Relaxed structures from a DFT study of these cases, among others:
- the etch reaction HfF4(s) + 2 HCl(g) → HfF2Cl2(g) + 2 HF(g) of bulk HfF4 (C2/c)
- the reaction HfCl* + F* + SiCl4(g) → HfCl2* + SiFCl3(g) at the added Hf atom (originally bonded to 6 F) on HfF4(100) with one added HfF4 unit
- the added Hf atom (originally bonded to 6 F) carrying 1 Cl (the surface has 1 F fewer) on HfF4(100) with one added HfF4 unit
- the reaction Hf* + 4 F* + 2 SiCl4(g) → HfF2Cl2(g) + 2 SiFCl3(g) at the added Hf atom (originally bonded to 6 F) on HfF4(100) with one added HfF4 unit
- the added Hf atom (originally bonded to 6 F) carrying 2 Cl (the surface has 2 F fewer) on HfF4(100) with one added HfF4 unit
- the reaction Hf* + 4 F* + 2 HCl(g) → HfF2Cl2(g) + 2 HF(g) at the added Hf atom (originally bonded to 6 F) on HfF4(100) with one added HfF4 unit
- the reaction HfCl* + F* + HCl(g) → HfCl2* + HF(g) at the added Hf atom (originally bonded to 6 F) on HfF4(100) with one added HfF4 unit
- the reaction HfCl2* + 2 F* → HfF2Cl2(g) at the added Hf atom (originally bonded to 6 F) on HfF4(100) with one added HfF4 unit

They can include metastable forms and reference structures, such as a clean host or a free molecule. Learned potentials proposed many of the starting structures, and made any amorphous part.

A slab (2 Cl, 130 F and 33 Hf atoms), relaxed in r2SCAN+rVV10 with the first 54 atoms held:
165
Lattice="12.5099 0 0 -3.1301 12.1119 0 0 0 35" pbc="T T F"
F 6.862 3.337 6
F -0.847 4.198 6.009
F -0.958 9.393 6
F 3.844 10.254 6.009
F 12.185 1.041 6.611
F 3.534 3.062 6.595
F 4.365 7.097 6.611
F 8.224 9.118 6.595
F 9.27 5.714 6.898
F 1.45 11.769 6.898
F 7.005 0.626 7.086
F -0.815 6.682 7.086
F 9.272 3.13 7.294
F 1.452 9.186 7.294
Hf 7.364 2.529 7.61
Hf 10.753 4.718 7.566
Hf -0.456 8.585 7.61
Hf 2.933 10.774 7.566
F 1.586 2.205 8.095
F 6.276 8.261 8.095
F 4.196 5.037 8.199
F 8.885 11.093 8.199
F 5.468 2.561 8.308
F 10.158 8.617 8.308
F 11.482 2.902 8.389
F 3.661 8.958 8.389
Hf -0.117 1.059 8.47
Hf 3.429 3.119 8.461
Hf 4.573 7.115 8.47
Hf 8.118 9.175 8.461
F 7.421 4.031 8.985
F -0.319 5.206 9.028
F -0.399 10.087 8.985
F 4.371 11.262 9.028
F 1.973 4.347 9.243
F 6.662 10.404 9.243
F 10.512 0.708 9.254
F 3.602 1.217 9.28
F 8.157 1.512 9.276
F 6.129 6.044 9.302
F 2.691 6.764 9.254
F 8.292 7.274 9.28
F 0.337 7.568 9.277
F -1.691 12.1 9.302
F 9.638 5.04 9.384
F 1.818 11.096 9.384
F 0.243 1.979 10.409
F 4.248 3.604 10.396
Hf 7.881 5.522 10.368
Hf 1.084 5.927 10.354
F 4.932 8.034 10.409
F 8.938 9.661 10.396
Hf 0.06 11.578 10.368
Hf 5.774 11.983 10.354
F 7.174 0.334 11.421
F 6.29 4.59 11.42
F 2.769 5.385 11.433
F -0.667 6.397 11.398
F 0.862 9.911 11.372
F 5.279 10.254 11.45
F -1.517 10.652 11.421
F 7.44 11.436 11.422
F 4.66 0.384 11.507
F 2.287 0.935 11.506
F 9.456 1.516 11.521
F 8.683 3.913 11.461
F 0.605 4.204 11.472
F 9.35 6.43 11.519
F 6.974 6.97 11.521
F 1.626 7.548 11.537
F -0.026 0.387 12.27
Hf 0.912 2.27 12.333
Hf 4.389 4.418 12.319
F 4.694 6.43 12.332
Hf 5.606 8.325 12.334
F 7.473 9.126 12.348
Hf 9.068 10.482 12.298
F 2.797 3.074 12.393
F 5.203 2.57 12.731
F 3.613 8.591 12.742
F 9.86 8.628 12.736
F 11.439 2.58 12.775
F 2.597 10.794 12.933
Hf 5.979 0.699 13.126
F 7.566 2.049 13.14
Hf 9.424 2.867 13.132
F 10.339 4.76 13.146
Hf 10.653 6.776 13.128
F -0.265 8.16 13.147
Hf 1.615 8.955 13.073
F -0.114 5.772 13.794
F 0.323 10.4 13.772
F 8.039 4.218 13.947
F 5.657 4.76 13.949
F 5.595 9.676 13.931
F -2.169 10.842 13.906
F 4.084 0.563 13.982
F 9.732 0.945 14.019
F 1.54 1.145 13.969
F 0.975 3.573 14.002
F 3.155 4.917 14.025
F 8.679 6.6 13.989
F 6.273 7.274 14.04
F 7.865 10.93 13.962
F 4.46 11.822 14.016
F 1.916 7.144 14.093
F 2.419 9.456 15.021
Hf -0.657 11.71 15.027
F 6.135 1.395 15.107
F 10.034 3.155 15.068
Hf 1.397 5.315 15.06
Hf 7.154 5.685 15.088
F -1.743 7.356 15.058
Hf 6.159 11.298 15.104
F -0.911 9.73 15.734
F 2.824 1.379 16.034
F -0.277 4.391 16.033
F 6.982 9.685 16.07
F 6.719 3.845 16.171
F 8.827 5.15 16.191
F 5.399 6.021 16.178
F 0.42 6.73 16.151
F 4.5 10.431 16.186
F 1.048 11.313 16.189
F 8.425 0.718 16.27
F 2.145 3.893 16.418
F 2.805 6.3 16.362
F 7.541 7.228 16.434
F -2.179 11.868 16.402
F 7.648 12.046 16.371
Hf 2.579 10.191 16.944
Hf 6.97 1.972 17.002
Hf 10.443 4.099 16.982
F 1.11 8.824 17.031
F 11.327 2.199 17.065
Hf -0.921 8.069 17.058
F 4.934 2.31 17.17
F 9.607 8.493 17.21
F 10.754 6.107 17.276
F 8.762 2.927 17.378
F 3.127 12.108 17.416
F 3.604 8.512 17.592
Hf 3.024 2.585 17.768
Hf 4.181 6.522 17.822
Hf 12.102 0.464 17.905
F 1.063 1.948 17.923
F 4.086 4.51 17.932
Hf 7.586 8.736 17.913
F -0.887 9.936 18.14
F 8.594 10.558 18.172
F 3.335 0.64 18.361
F 5.94 7.265 18.369
F 6.131 9.81 18.54
F 10.727 4.02 18.833
F -0.333 7.525 18.765
F 1.647 10.501 18.798
F 6.84 2.105 18.87
F 10.956 0.814 19.338
F -2.048 11.954 19.317
F 3.317 6.529 19.481
F 8.269 7.987 19.496
F 2.799 3.003 19.582
Hf -0.194 11.122 19.688
Cl -0.889 9.519 21.193
Cl 3.984 0.362 21.267

A slab (2 Cl, 130 F and 33 Hf atoms), relaxed in r2SCAN+rVV10 with the first 54 atoms held:
165
Lattice="12.5099 0 0 -3.1301 12.1119 0 0 0 35" pbc="T T F"
F 6.862 3.337 6
F -0.847 4.198 6.009
F -0.958 9.393 6
F 3.844 10.254 6.009
F 12.185 1.041 6.611
F 3.534 3.062 6.595
F 4.365 7.097 6.611
F 8.224 9.118 6.595
F 9.27 5.714 6.898
F 1.45 11.769 6.898
F 7.005 0.626 7.086
F -0.815 6.682 7.086
F 9.272 3.13 7.294
F 1.452 9.186 7.294
Hf 7.364 2.529 7.61
Hf 10.753 4.718 7.566
Hf -0.456 8.585 7.61
Hf 2.933 10.774 7.566
F 1.586 2.205 8.095
F 6.276 8.261 8.095
F 4.196 5.037 8.199
F 8.885 11.093 8.199
F 5.468 2.561 8.308
F 10.158 8.617 8.308
F 11.482 2.902 8.389
F 3.661 8.958 8.389
Hf -0.117 1.059 8.47
Hf 3.429 3.119 8.461
Hf 4.573 7.115 8.47
Hf 8.118 9.175 8.461
F 7.421 4.031 8.985
F -0.319 5.206 9.028
F -0.399 10.087 8.985
F 4.371 11.262 9.028
F 1.973 4.347 9.243
F 6.662 10.404 9.243
F 10.512 0.708 9.254
F 3.602 1.217 9.28
F 8.157 1.512 9.276
F 6.129 6.044 9.302
F 2.691 6.764 9.254
F 8.292 7.274 9.28
F 0.337 7.568 9.277
F -1.691 12.1 9.302
F 9.638 5.04 9.384
F 1.818 11.096 9.384
F 0.243 1.979 10.409
F 4.248 3.604 10.396
Hf 7.881 5.522 10.368
Hf 1.084 5.927 10.354
F 4.932 8.034 10.409
F 8.938 9.661 10.396
Hf 0.06 11.578 10.368
Hf 5.774 11.983 10.354
F 7.171 0.326 11.419
F 6.287 4.591 11.42
F 2.769 5.389 11.433
F -0.66 6.392 11.407
F 0.859 9.92 11.385
F 5.283 10.254 11.447
F -1.518 10.651 11.419
F 7.446 11.44 11.419
F 4.659 0.386 11.51
F 2.286 0.933 11.508
F 9.456 1.519 11.513
F 8.677 3.915 11.459
F 0.608 4.203 11.475
F 9.351 6.433 11.518
F 6.973 6.968 11.521
F 1.628 7.554 11.528
F -0.021 0.388 12.284
Hf 0.913 2.268 12.34
Hf 4.385 4.419 12.319
F 4.693 6.431 12.337
Hf 5.608 8.325 12.33
F 7.476 9.125 12.345
Hf 9.073 10.481 12.297
F 2.792 3.075 12.388
F 5.189 2.57 12.735
F 3.615 8.594 12.734
F 9.863 8.628 12.737
F 11.437 2.584 12.768
F 2.59 10.794 12.95
Hf 5.974 0.703 13.123
F 7.561 2.055 13.115
Hf 9.423 2.871 13.125
F 10.333 4.763 13.133
Hf 10.653 6.777 13.138
F -0.262 8.152 13.147
Hf 1.617 8.946 13.076
F -0.128 5.767 13.822
F 0.328 10.375 13.809
F 5.66 4.76 13.945
F 5.596 9.683 13.918
F -2.159 10.838 13.91
F 7.869 10.935 13.95
F 4.09 0.545 14.002
F 9.729 0.956 14.003
F 1.561 1.145 13.983
F 0.967 3.569 14.011
F 8.038 4.209 13.963
F 3.154 4.9 14.031
F 8.674 6.596 13.986
F 6.272 7.279 14.04
F 4.454 11.834 14.013
F 1.921 7.119 14.079
F 2.424 9.411 15.016
Hf -0.655 11.698 15.05
F 6.136 1.439 15.091
F 10.048 3.176 15.059
Hf 1.399 5.308 15.076
Hf 7.147 5.688 15.085
F -1.752 7.369 15.063
Hf 6.162 11.306 15.082
F -0.926 9.74 15.779
F 2.84 1.335 16.086
F -0.259 4.415 16.064
F 6.994 9.703 16.06
F 8.43 0.732 16.25
F 6.704 3.862 16.192
F 8.824 5.169 16.195
F 5.389 6.025 16.163
F 0.43 6.77 16.151
F 4.527 10.434 16.158
F 1.059 11.282 16.219
F 7.647 12.075 16.316
F 2.157 3.851 16.424
F 2.797 6.248 16.376
F 7.53 7.239 16.428
F -2.205 11.875 16.402
Hf 2.628 10.175 16.923
Hf 6.973 1.978 16.992
F 11.332 2.228 17.025
Hf 10.439 4.118 16.976
Hf -0.915 8.085 17.093
F 1.115 8.861 17.086
F 4.93 2.285 17.221
F 9.609 8.496 17.241
F 6.262 0 17.338
F 10.764 6.122 17.284
F 8.762 2.939 17.361
F 3.673 8.457 17.442
Hf 3.013 2.554 17.809
Hf 4.188 6.495 17.828
Hf 12.046 0.485 17.875
F 1.043 1.939 17.938
Hf 7.566 8.735 17.908
F 4.082 4.489 17.971
F 8.533 10.573 18.14
F -0.893 9.964 18.206
F 5.956 7.207 18.392
F 3.287 0.614 18.468
F 6.071 9.766 18.509
F 10.716 4.02 18.827
F -0.353 7.546 18.809
F 6.878 2.052 18.866
F 10.803 0.828 19.23
Cl 2.016 10.357 19.39
F -2.217 11.98 19.357
F 3.265 6.597 19.453
F 8.254 8.041 19.514
F 2.773 3 19.614
Hf -0.408 11.149 19.844
F 3.315 0.283 21.122
Cl -1.153 9.55 21.329

A slab (2 Cl, 130 F and 33 Hf atoms), relaxed in r2SCAN+rVV10 with the first 54 atoms held:
165
Lattice="12.5099 0 0 -3.1301 12.1119 0 0 0 35" pbc="T T F"
F 6.862 3.337 6
F -0.847 4.198 6.009
F -0.958 9.393 6
F 3.844 10.254 6.009
F 12.185 1.041 6.611
F 3.534 3.062 6.595
F 4.365 7.097 6.611
F 8.224 9.118 6.595
F 9.27 5.714 6.898
F 1.45 11.769 6.898
F 7.005 0.626 7.086
F -0.815 6.682 7.086
F 9.272 3.13 7.294
F 1.452 9.186 7.294
Hf 7.364 2.529 7.61
Hf 10.753 4.718 7.566
Hf -0.456 8.585 7.61
Hf 2.933 10.774 7.566
F 1.586 2.205 8.095
F 6.276 8.261 8.095
F 4.196 5.037 8.199
F 8.885 11.093 8.199
F 5.468 2.561 8.308
F 10.158 8.617 8.308
F 11.482 2.902 8.389
F 3.661 8.958 8.389
Hf -0.117 1.059 8.47
Hf 3.429 3.119 8.461
Hf 4.573 7.115 8.47
Hf 8.118 9.175 8.461
F 7.421 4.031 8.985
F -0.319 5.206 9.028
F -0.399 10.087 8.985
F 4.371 11.262 9.028
F 1.973 4.347 9.243
F 6.662 10.404 9.243
F 10.512 0.708 9.254
F 3.602 1.217 9.28
F 8.157 1.512 9.276
F 6.129 6.044 9.302
F 2.691 6.764 9.254
F 8.292 7.274 9.28
F 0.337 7.568 9.277
F -1.691 12.1 9.302
F 9.638 5.04 9.384
F 1.818 11.096 9.384
F 0.243 1.979 10.409
F 4.248 3.604 10.396
Hf 7.881 5.522 10.368
Hf 1.084 5.927 10.354
F 4.932 8.034 10.409
F 8.938 9.661 10.396
Hf 0.06 11.578 10.368
Hf 5.774 11.983 10.354
F 0.898 9.908 11.35
F 7.145 0.322 11.384
F 6.276 4.594 11.404
F 2.773 5.393 11.432
F -0.667 6.411 11.408
F -1.524 10.648 11.418
F 7.462 11.447 11.414
F 4.642 0.367 11.545
F 2.28 0.932 11.499
F 9.454 1.506 11.533
F 8.652 3.927 11.476
F 0.604 4.212 11.477
F 9.354 6.472 11.49
F 6.966 6.963 11.525
F 1.603 7.545 11.534
F 5.292 10.259 11.451
F -0.016 0.396 12.327
Hf 0.915 2.264 12.332
Hf 4.388 4.421 12.311
Hf 5.599 8.323 12.337
F 7.476 9.123 12.348
Hf 9.07 10.482 12.305
F 2.777 3.087 12.362
F 4.682 6.435 12.36
F 5.166 2.57 12.728
F 11.437 2.591 12.726
F 3.598 8.612 12.723
F 9.86 8.632 12.774
F 7.551 2.103 13.036
F 10.315 4.768 13.045
F 2.607 10.811 13.041
Hf 5.991 0.723 13.115
Hf 9.438 2.878 13.137
Hf 10.641 6.77 13.113
Hf 1.6 8.961 13.09
F -0.265 8.14 13.218
F 0.263 10.507 13.603
F -0.178 5.732 13.823
F 5.722 4.745 13.913
F 8.648 6.543 13.937
F 5.589 9.669 13.921
F -2.192 10.849 13.922
F 4.549 11.901 13.886
F 1.656 1.17 13.982
F 0.931 3.553 14.006
F 3.19 4.834 14.045
F 1.961 7.017 13.992
F 6.278 7.271 14.039
F 7.824 10.939 13.957
F 4.147 0.6 14.087
F 9.743 1.044 14.084
F 8.093 4.137 14.104
F 10.22 3.301 15.034
Hf 1.402 5.296 15.019
F 2.156 9.317 15.024
Hf -0.61 11.694 15.02
F 6.216 1.493 15.074
Hf 7.152 5.681 15.097
F -1.829 7.253 15.097
Hf 6.117 11.317 15.075
F -0.818 9.529 15.484
F 0.423 6.898 16.008
F 4.383 10.525 15.989
F 5.355 5.993 16.106
F -0.178 4.503 16.18
F 6.825 9.73 16.166
F 1.004 11.184 16.201
F -2.275 11.916 16.241
F 8.419 0.708 16.288
F 2.887 1.213 16.255
F 2.188 3.71 16.314
F 6.721 3.904 16.265
F 8.907 5.275 16.254
F 7.62 12.091 16.298
F 2.648 6.061 16.446
F 7.494 7.254 16.392
F 3.716 8.24 16.713
Hf -0.923 8.149 16.94
Hf 6.976 1.972 17.014
F 11.345 2.274 17.045
Hf 10.471 4.168 16.984
F 9.615 8.523 17.061
Hf 2.661 10.116 17.055
F 6.198 0.043 17.333
F 4.935 2.318 17.307
F 8.805 2.948 17.259
F 1.088 8.763 17.33
F -1.552 6.234 17.462
Hf 4.159 6.573 17.721
F -1.019 10.272 17.657
Hf 12.052 0.478 17.801
Hf 3.002 2.625 17.822
F 1.056 1.892 17.936
Hf 7.6 8.732 17.906
F 4.066 4.551 17.974
F 8.629 10.548 18.024
F 5.903 7.324 18.326
F 3.644 9.748 18.622
F 3.256 0.773 18.829
F 10.64 4.065 18.848
F 6.349 9.798 18.834
F 1.427 10.741 18.781
F 6.97 2.085 18.89
F 10.851 0.771 19.205
F 3.093 6.856 19.24
F 8.417 7.814 19.337
F -2.215 11.875 19.283
Hf -0.402 10.978 19.457
F 2.576 3.237 19.551
Cl -0.809 8.416 19.563
Cl -0.199 11.079 21.752

A slab (2 Cl, 130 F and 33 Hf atoms), relaxed in r2SCAN+rVV10 with the first 54 atoms held:
165
Lattice="12.5099 0 0 -3.1301 12.1119 0 0 0 35" pbc="T T F"
F 6.862 3.337 6
F -0.847 4.198 6.009
F -0.958 9.393 6
F 3.844 10.254 6.009
F 12.185 1.041 6.611
F 3.534 3.062 6.595
F 4.365 7.097 6.611
F 8.224 9.118 6.595
F 9.27 5.714 6.898
F 1.45 11.769 6.898
F 7.005 0.626 7.086
F -0.815 6.682 7.086
F 9.272 3.13 7.294
F 1.452 9.186 7.294
Hf 7.364 2.529 7.61
Hf 10.753 4.718 7.566
Hf -0.456 8.585 7.61
Hf 2.933 10.774 7.566
F 1.586 2.205 8.095
F 6.276 8.261 8.095
F 4.196 5.037 8.199
F 8.885 11.093 8.199
F 5.468 2.561 8.308
F 10.158 8.617 8.308
F 11.482 2.902 8.389
F 3.661 8.958 8.389
Hf -0.117 1.059 8.47
Hf 3.429 3.119 8.461
Hf 4.573 7.115 8.47
Hf 8.118 9.175 8.461
F 7.421 4.031 8.985
F -0.319 5.206 9.028
F -0.399 10.087 8.985
F 4.371 11.262 9.028
F 1.973 4.347 9.243
F 6.662 10.404 9.243
F 10.512 0.708 9.254
F 3.602 1.217 9.28
F 8.157 1.512 9.276
F 6.129 6.044 9.302
F 2.691 6.764 9.254
F 8.292 7.274 9.28
F 0.337 7.568 9.277
F -1.691 12.1 9.302
F 9.638 5.04 9.384
F 1.818 11.096 9.384
F 0.243 1.979 10.409
F 4.248 3.604 10.396
Hf 7.881 5.522 10.368
Hf 1.084 5.927 10.354
F 4.932 8.034 10.409
F 8.938 9.661 10.396
Hf 0.06 11.578 10.368
Hf 5.774 11.983 10.354
F 7.132 0.321 11.359
F 6.274 4.594 11.401
F 2.769 5.392 11.435
F -0.674 6.425 11.395
F 0.9 9.922 11.369
F -1.526 10.649 11.432
F 7.457 11.436 11.411
F 4.647 0.358 11.545
F 2.282 0.93 11.5
F 8.649 3.927 11.471
F 0.589 4.219 11.474
F 9.352 6.488 11.479
F 6.963 6.963 11.521
F 1.596 7.553 11.526
F 5.291 10.26 11.466
F 9.453 1.49 11.553
F -0.025 0.391 12.302
Hf 0.909 2.269 12.321
Hf 4.391 4.419 12.314
Hf 5.597 8.322 12.344
Hf 9.063 10.485 12.315
F 2.77 3.088 12.351
F 4.676 6.436 12.36
F 7.475 9.119 12.354
F 5.158 2.564 12.736
F 11.434 2.578 12.731
F 3.597 8.62 12.736
F 9.865 8.639 12.782
F 7.544 2.123 13.007
F 10.321 4.765 13.002
Hf 6.013 0.72 13.101
Hf 9.44 2.88 13.146
Hf 10.641 6.765 13.089
Hf 1.598 8.959 13.102
F 2.607 10.809 13.094
F -0.267 8.141 13.229
F 0.238 10.494 13.63
F -0.192 5.729 13.814
F 4.62 11.902 13.799
F 5.736 4.742 13.907
F 8.679 6.533 13.943
F 1.605 1.17 13.959
F 0.926 3.558 13.998
F 3.199 4.819 14.041
F 1.969 7.001 13.95
F 6.296 7.253 14.02
F 5.595 9.632 13.97
F -2.228 10.874 13.961
F 7.778 10.936 13.961
F 4.173 0.592 14.072
F 8.111 4.139 14.114
F 9.722 1.09 14.159
F 10.249 3.348 15.026
Hf 1.406 5.296 15.005
Hf -0.6 11.742 15.006
F 6.28 1.448 15.06
Hf 7.159 5.682 15.106
F -1.81 7.298 15.079
F 2.046 9.289 15.058
Hf 6.084 11.31 15.104
F -0.858 9.658 15.62
F 4.212 10.591 15.884
F 0.438 6.904 15.954
F 2.869 1.358 16.076
F 5.357 5.992 16.098
F -0.203 4.536 16.183
F 2.15 3.78 16.323
F 6.75 3.913 16.253
F 8.933 5.306 16.281
F 6.645 9.783 16.346
F 0.932 11.223 16.281
F 7.703 12.064 16.251
F 8.432 0.644 16.385
F 2.684 6.113 16.38
F 7.471 7.286 16.354
F -2.093 11.799 16.426
F 3.697 8.297 16.763
Hf -0.944 8.123 16.867
Hf 6.966 1.968 17.022
Hf 10.471 4.153 16.997
F 9.583 8.514 16.969
F 11.314 2.255 17.055
Hf 2.601 10.134 17.106
F 4.942 2.392 17.203
F 8.806 2.935 17.234
F 6.132 0.085 17.367
F 1.07 8.695 17.383
F -1.51 6.278 17.538
Hf 4.153 6.587 17.708
Hf 12.08 0.459 17.807
Hf 3.005 2.619 17.778
F 1.041 1.915 17.878
Hf 7.636 8.699 17.95
F 4.035 4.581 17.984
F 8.634 10.529 18.02
F 5.9 7.336 18.303
F -1.041 9.616 18.257
F 3.278 0.733 18.5
F 3.745 9.92 18.587
F 1.383 10.662 18.849
F 6.933 2.157 18.887
F 10.637 4.069 18.861
F 10.904 0.743 19.23
F 3.071 6.918 19.207
F 8.533 7.592 19.187
F 6.544 9.65 19.154
F -2.153 11.872 19.252
F 2.61 3.15 19.539
Hf -0.33 11.126 19.747
Cl -0.761 9.318 21.149
Cl 3.424 0.409 21.478

A molecule (2 Cl, 2 F and 1 Hf atoms), relaxed in r2SCAN+rVV10:
5
pbc="F F F"
Hf -0.08 0.009 -0.002
F -1.027 1.144 -1.155
F -1.326 -0.863 1.094
Cl 1.352 1.267 1.31
Cl 1.081 -1.557 -1.247
